Relaxed point defects in TiV3C (Pnma)

Each is one defect in a periodic cell, named by the atoms that it adds and removes. Nearby atoms may have rearranged, and its site needn't be the most stable one. Unless it was free, the lattice is the bulk crystal's, which may come from another functional.

One interstitial H atom (C8HTi8V24), relaxed in r2SCAN with the lattice free:
41
Lattice="0 -6.0841 0 -7.6596 -6.0841 -0.0002 -0.0003 9.1261 -10.3444" pbc="T T T"
Ti -6.34 0.76 -10.083
Ti -6.34 3.808 -10.083
V -3.476 0.764 -9.491
V -3.476 3.804 -9.491
C -4.944 -0.758 -8.968
C -4.946 2.284 -8.97
V -1.222 0.761 -8.066
V -1.222 3.807 -8.066
V -6.95 -3.8 -7.94
V -6.948 -0.758 -7.938
V -3.119 -0.758 -7.536
V -3.118 2.284 -7.527
V -5.054 -2.282 -7.405
V -5.054 0.766 -7.405
C -1.117 -0.758 -6.495
C -1.115 2.284 -6.504
V -7.303 -5.318 -5.977
V -7.303 -2.282 -5.977
Ti -2.497 -2.284 -5.394
Ti -2.497 0.768 -5.394
Ti -5.247 -3.8 -4.906
Ti -5.235 -0.758 -4.901
H -3.335 -0.758 -4.603
V -0.414 -0.758 -4.323
V -0.451 2.284 -4.324
C -6.638 -5.318 -3.799
C -6.638 -2.282 -3.799
V -2.711 -3.8 -2.886
V -2.728 -0.758 -2.892
V -4.66 -5.308 -2.741
V -4.66 -2.292 -2.741
V -0.816 -2.272 -2.369
V -0.816 0.757 -2.369
V -6.542 -6.842 -2.232
V -6.548 -3.8 -2.226
C -2.811 -5.326 -1.325
C -2.811 -2.274 -1.325
V -4.284 -6.842 -0.797
V -4.276 -3.8 -0.801
Ti -1.415 -6.842 -0.214
Ti -1.416 -3.8 -0.215

One interstitial B atom (BC16Ti16V48), relaxed in r2SCAN with the lattice free:
81
Lattice="7.6851 6.0779 0.0345 -7.685 6.0779 -0.0345 0.0462 -6.0779 10.3633" pbc="T T T"
Ti 1.37 3.817 0.209
Ti -6.318 6.85 0.178
Ti 1.37 6.833 0.209
Ti 1.367 9.878 0.212
V -3.454 3.807 0.795
V 4.234 3.805 0.834
V -3.454 6.843 0.795
V 4.234 6.845 0.834
C 2.759 2.292 1.329
C -4.931 5.325 1.299
C 2.766 5.325 1.336
C 2.759 8.358 1.329
V -1.196 3.816 2.246
V -1.196 6.835 2.246
V -1.209 0.774 2.252
V 6.476 3.798 2.286
V 0.735 -0.753 2.363
V 0.739 2.3 2.355
V 0.753 5.325 2.368
V 0.739 8.351 2.355
V -3.107 2.291 2.777
V 4.578 2.282 2.811
V -5.059 3.793 2.834
V -3.113 5.325 2.782
V 4.582 5.325 2.815
V 2.626 0.78 2.868
V 2.646 3.805 2.901
V 2.646 6.845 2.901
C -1.105 -0.753 3.817
C -1.086 2.297 3.808
C -1.068 5.325 3.813
C -1.086 8.353 3.808
V 0.353 0.789 4.324
V -7.332 3.783 4.289
V 0.401 3.805 4.341
V 0.401 6.845 4.341
Ti -2.49 0.781 4.933
Ti -2.45 3.79 4.915
Ti -2.45 6.86 4.915
Ti 5.195 3.792 4.967
Ti 2.235 -0.753 5.237
Ti -5.2 2.292 5.346
Ti 2.485 2.28 5.38
Ti 2.503 5.325 5.391
V -0.437 -0.753 6.003
V -0.378 2.301 6.005
V 7.307 2.271 6.039
V -0.357 5.325 6.017
B -3.589 5.325 6.085
C 1.085 -2.272 6.497
C 1.085 0.767 6.497
C 1.125 3.803 6.506
C 1.125 6.848 6.506
V -2.619 -0.753 7.424
V -2.587 2.296 7.449
V -4.502 3.874 7.448
V 3.183 0.699 7.482
V -4.543 0.779 7.502
V 5.098 2.276 7.483
V 3.142 3.794 7.537
V -2.345 5.325 7.621
V -0.705 -2.268 7.977
V 1.238 -0.753 8.048
V -0.705 0.763 7.977
V -6.43 2.302 8.033
V -0.612 3.753 8.045
V -0.612 6.898 8.045
V 1.255 2.271 8.067
V 1.282 5.325 8.076
C -2.729 -2.269 8.991
C -2.729 0.764 8.991
C -2.688 3.786 9.042
C 4.997 0.787 9.077
V -4.206 -0.753 9.492
V 3.523 -0.753 9.515
V -4.197 2.293 9.485
V 3.488 2.279 9.519
Ti -1.326 -3.759 10.147
Ti -1.334 -0.753 10.116
Ti -1.326 2.253 10.147
Ti 6.394 -0.753 10.228

One interstitial O atom (C16OTi16V48), relaxed in r2SCAN with the lattice free:
81
Lattice="7.6719 6.0766 -0.0275 -7.6719 6.0766 0.0275 -0.0363 -6.0766 10.3548" pbc="T T T"
Ti 1.372 3.796 0.224
Ti 1.369 6.84 0.234
Ti 1.375 9.873 0.215
Ti -6.303 6.829 0.261
V -3.431 3.796 0.826
V 4.235 3.796 0.816
V -3.434 6.832 0.834
V 4.238 6.838 0.807
C 2.765 2.273 1.338
C 2.765 5.32 1.338
C 2.767 8.357 1.328
C -4.905 5.312 1.356
V -1.159 0.752 2.238
V -1.157 3.796 2.226
V -1.159 6.841 2.238
V -1.17 9.873 2.243
V 0.765 -0.77 2.369
V 0.778 2.271 2.373
V 0.778 5.322 2.373
V 0.765 8.363 2.369
V -3.062 2.276 2.772
V 4.605 2.276 2.754
V -3.062 5.317 2.772
V 4.605 5.317 2.754
V 2.668 0.745 2.913
V -5.01 3.796 2.919
V 2.669 3.796 2.906
V 2.668 6.848 2.913
C -1.066 -0.765 3.81
C -1.046 2.27 3.789
C -1.046 5.323 3.789
C -1.066 8.358 3.81
V 0.408 0.748 4.337
V 0.416 3.796 4.325
V 0.408 6.845 4.337
V -7.256 3.796 4.374
Ti -2.455 0.743 4.913
Ti -2.393 3.796 4.85
Ti 5.196 3.796 4.896
Ti -2.455 6.85 4.913
Ti 2.457 2.264 5.405
Ti 2.457 5.329 5.405
Ti 2.482 -0.801 5.474
Ti -5.19 2.317 5.502
V -0.431 -0.762 5.978
V -0.415 2.278 5.977
V 7.241 2.278 5.951
V -0.415 5.315 5.977
O -3.8 3.796 6.195
C 1.031 0.755 6.511
C 1.047 3.796 6.508
C 1.031 6.838 6.511
C 0.971 -2.28 6.56
V -2.714 -0.75 7.421
V -2.776 2.334 7.397
V 4.958 2.266 7.393
V -2.776 5.259 7.397
V -4.67 0.741 7.609
V 3.002 0.775 7.582
V 3.024 3.796 7.56
V 2.816 -2.28 7.805
V -0.844 -2.28 7.948
V -0.841 0.786 7.922
V -0.81 3.796 7.935
V -0.841 6.807 7.922
V 1.054 -3.844 8.113
V 1.054 -0.717 8.113
V 1.113 2.281 8.081
V 1.113 5.312 8.081
C -2.808 -2.28 8.991
C 4.867 0.742 8.95
C -2.804 0.774 8.978
C -2.808 3.796 9.038
V -4.267 -0.761 9.532
V 3.406 -0.732 9.532
V 3.405 2.277 9.504
V -4.266 2.248 9.56
Ti -1.412 -3.81 10.099
Ti -1.412 -0.75 10.099
Ti 6.261 -0.759 10.062
Ti -1.411 2.275 10.089

One interstitial F atom (C16FTi16V48), relaxed in r2SCAN with the lattice free:
81
Lattice="7.6726 6.0834 -0.0223 -7.6726 6.0834 0.0224 -0.0297 -6.0834 10.379" pbc="T T T"
Ti 1.367 3.804 0.232
Ti 1.367 6.85 0.232
Ti 1.365 9.89 0.228
Ti -6.308 6.847 0.25
V -3.455 3.787 0.801
V 4.232 3.809 0.805
V 4.232 6.844 0.805
V -3.455 6.866 0.801
C 2.762 2.286 1.332
C -4.913 5.327 1.34
C 2.77 5.327 1.341
C 2.762 8.368 1.332
V -1.124 3.78 2.238
V -1.124 6.874 2.238
V -1.167 0.758 2.26
V -1.167 9.896 2.26
V 0.759 -0.757 2.382
V 0.788 2.265 2.394
V 0.797 5.327 2.389
V 0.788 8.388 2.394
V -2.916 5.327 2.57
V 4.617 2.293 2.737
V -3.056 2.277 2.759
V 4.609 5.327 2.757
V 2.661 0.78 2.882
V -5.011 3.79 2.904
V 2.67 3.8 2.911
V 2.67 6.854 2.911
C -1.081 -0.757 3.834
C -1.064 2.283 3.834
C -1.017 5.327 3.796
C -1.064 8.37 3.834
V 0.391 0.753 4.368
V -7.282 3.817 4.39
V 0.404 3.804 4.36
F -3.808 5.327 4.372
V 0.404 6.849 4.36
Ti -2.493 0.771 4.941
Ti -2.443 3.781 4.92
Ti 5.179 3.799 4.918
Ti -2.443 6.872 4.92
Ti 2.421 2.305 5.437
Ti 2.44 5.327 5.419
Ti -5.251 2.265 5.459
Ti 2.296 -0.757 5.569
V -0.464 -0.757 6.029
V -0.431 2.287 6.01
V 7.242 2.283 5.988
V -0.445 5.327 5.999
C 1.032 3.808 6.539
C 1.032 6.845 6.539
C 1.003 -2.284 6.576
C 1.003 0.77 6.576
V -2.71 -0.757 7.446
V -2.704 2.297 7.442
V 4.969 2.273 7.419
V -2.688 5.327 7.483
V -4.642 0.764 7.59
V 3.023 0.763 7.586
V -4.649 3.807 7.608
V 3.03 3.806 7.568
V -0.82 -2.284 7.985
V -0.82 0.77 7.985
V -0.802 3.81 7.98
V -0.802 6.844 7.98
V 1.122 -3.807 8.118
V 1.105 -0.757 8.146
V 1.122 2.293 8.118
V 1.134 5.327 8.105
C -2.809 -2.282 9.016
C -2.809 0.768 9.016
C 4.871 0.763 9.006
C -2.802 3.807 9.029
V -4.282 -0.757 9.532
V 3.398 -0.757 9.533
V -4.278 2.29 9.545
V 3.395 2.28 9.522
Ti -1.412 -3.801 10.128
Ti -1.417 -0.757 10.135
Ti 6.267 -0.757 10.118
Ti -1.412 2.287 10.128
